Relaxed crystal structures

MgPd5As (P4/mmm), relaxed in r2SCAN:
{"group": "P4/mmm", "cell": {"a": 3.972, "c": 6.981}, "sites": [["Pd", "1a", 0, 0, 0], ["Pd", "4i", 0, 0.5, 0.2849], ["Mg", "1c", 0.5, 0.5, 0], ["As", "1b", 0, 0, 0.5]]}

Mg2Ir3Ge (P63/mmc), relaxed in PBEsol:
{"group": "P6_3/mmc", "cell": {"a": 5.366, "c": 7.61}, "sites": [["Mg", "4f", "1/3", "2/3", 0.0686], ["Ge", "2a", 0, 0, 0], ["Ir", "6h", 0.8265, 0.653, 0.25]]}

Mg2Ir3Ge (R-3m), relaxed in PBEsol:
{"group": "R-3m", "cell": {"a": 5.353, "c": 11.564}, "sites": [["Mg", "6c", 0, 0, 0.3757], ["Ir", "9d", 0.5, 0, 0.5], ["Ge", "3a", 0, 0, 0]]}

Mg2Ir3As (P63/mmc), relaxed in PBEsol:
{"group": "P6_3/mmc", "cell": {"a": 5.373, "c": 7.573}, "sites": [["Mg", "4f", "1/3", "2/3", 0.0684], ["As", "2a", 0, 0, 0], ["Ir", "6h", 0.8272, 0.6544, 0.25]]}
